Relaxed crystal structures

WFe3B4 (Pm), relaxed in r2SCAN:
{"group": "Pm", "cell": {"a": 5.674, "b": 2.976, "c": 4.212, "beta": 90.67}, "sites": [["W", "1a", 0.177, 0, 0.125], ["Fe", "1b", 0.3349, 0.5, 0.6188], ["Fe", "1b", 0.8112, 0.5, 0.8795], ["Fe", "1a", 0.6733, 0, 0.3898], ["B", "1a", 0.0266, 0, 0.6227], ["B", "1b", 0.4753, 0.5, 0.1058], ["B", "1b", 0.9599, 0.5, 0.407], ["B", "1a", 0.5411, 0, 0.8964]]}

VFe3B4 (Pmm2), relaxed in r2SCAN:
{"group": "Pmm2", "cell": {"a": 2.951, "b": 2.937, "c": 7.701}, "sites": [["V", "1a", 0, 0, 0.145], ["Fe", "1b", 0, 0.5, 0.8519], ["Fe", "1c", 0.5, 0, 0.6472], ["Fe", "1d", 0.5, 0.5, 0.3583], ["B", "1a", 0, 0, 0.4368], ["B", "1b", 0, 0.5, 0.5675], ["B", "1c", 0.5, 0, 0.9308], ["B", "1d", 0.5, 0.5, 0.0617]]}

VFe3B4 (Pmmn), relaxed in r2SCAN:
{"group": "Pmmn", "origin": 2, "cell": {"a": 2.957, "b": 2.93, "c": 15.347}, "sites": [["V", "2a", 0.25, 0.25, 0.054], ["Fe", "2b", 0.25, 0.75, 0.2024], ["Fe", "2b", 0.25, 0.75, 0.6952], ["Fe", "2a", 0.25, 0.25, 0.5516], ["B", "2a", 0.25, 0.25, 0.9027], ["B", "2b", 0.25, 0.75, 0.8367], ["B", "2b", 0.25, 0.75, 0.3441], ["B", "2a", 0.25, 0.25, 0.4097]]}

VFe3B4 (P21/m), relaxed in r2SCAN:
{"group": "P2_1/m", "cell": {"a": 11.742, "b": 2.936, "c": 4.145, "beta": 110.82}, "sites": [["V", "2e", 0.0356, 0.25, 0.2938], ["Fe", "2e", 0.2905, 0.25, 0.2989], ["Fe", "2e", 0.5356, 0.25, 0.2901], ["Fe", "2e", 0.7829, 0.25, 0.2857], ["B", "2e", 0.1137, 0.25, 0.8777], ["B", "2e", 0.3599, 0.25, 0.8713], ["B", "2e", 0.607, 0.25, 0.8669], ["B", "2e", 0.8547, 0.25, 0.8662]]}

MoFe3B4 (Pmmn), relaxed in r2SCAN:
{"group": "Pmmn", "origin": 2, "cell": {"a": 2.994, "b": 2.971, "c": 15.705}, "sites": [["Mo", "2a", 0.25, 0.25, 0.0591], ["Fe", "2b", 0.25, 0.75, 0.2101], ["Fe", "2b", 0.25, 0.75, 0.689], ["Fe", "2a", 0.25, 0.25, 0.5498], ["B", "2a", 0.25, 0.25, 0.8911], ["B", "2b", 0.25, 0.75, 0.8271], ["B", "2b", 0.25, 0.75, 0.3488], ["B", "2a", 0.25, 0.25, 0.4116]]}

V8Fe23CuB32 (Pmm2), no spin, relaxed in r2SCAN:
{"group": "Pmm2", "cell": {"a": 6.132, "b": 5.615, "c": 14.908}, "sites": [["Cu", "1a", 0, 0, 0.4536], ["Fe", "1b", 0, 0.5, 0.4429], ["Fe", "1c", 0.5, 0, 0.4445], ["Fe", "1d", 0.5, 0.5, 0.4464], ["Fe", "4i", 0.247, 0.2543, 0.5548], ["V", "1a", 0, 0, 0.0564], ["V", "1b", 0, 0.5, 0.0546], ["V", "1c", 0.5, 0, 0.0548], ["V", "1d", 0.5, 0.5, 0.0563], ["V", "4i", 0.2501, 0.2499, 0.9454], ["Fe", "2g", 0, 0.2667, 0.2004], ["Fe", "2h", 0.5, 0.2371, 0.201], ["Fe", "2e", 0.2484, 0, 0.8007], ["Fe", "2f", 0.2515, 0.5, 0.8008], ["Fe", "2g", 0, 0.2595, 0.69], ["Fe", "2h", 0.5, 0.2459, 0.6888], ["Fe", "2e", 0.2305, 0, 0.3122], ["Fe", "2f", 0.2601, 0.5, 0.3107], ["B", "1a", 0, 0, 0.8996], ["B", "1b", 0, 0.5, 0.8993], ["B", "1c", 0.5, 0, 0.8989], ["B", "1d", 0.5, 0.5, 0.8996], ["B", "4i", 0.2501, 0.2496, 0.1017], ["B", "2g", 0, 0.2506, 0.8292], ["B", "2h", 0.5, 0.2495, 0.8288], ["B", "2e", 0.2448, 0, 0.1724], ["B", "2f", 0.2561, 0.5, 0.1717], ["B", "2g", 0, 0.2635, 0.3414], ["B", "2h", 0.5, 0.2429, 0.3422], ["B", "2e", 0.2506, 0, 0.6578], ["B", "2f", 0.2511, 0.5, 0.659], ["B", "1a", 0, 0, 0.5938], ["B", "1b", 0, 0.5, 0.5839], ["B", "1c", 0.5, 0, 0.5846], ["B", "1d", 0.5, 0.5, 0.5865], ["B", "4i", 0.2531, 0.2564, 0.4137]]}

VFe3B4 (P-4m2), relaxed in r2SCAN:
{"group": "P-4m2", "cell": {"a": 2.944, "c": 15.392}, "sites": [["V", "2g", 0, 0.5, 0.0537], ["Fe", "2e", 0, 0, 0.2021], ["Fe", "2f", 0.5, 0.5, 0.3036], ["Fe", "2g", 0, 0.5, 0.4487], ["B", "2g", 0, 0.5, 0.9031], ["B", "2f", 0.5, 0.5, 0.1622], ["B", "2e", 0, 0, 0.3439], ["B", "2g", 0, 0.5, 0.591]]}
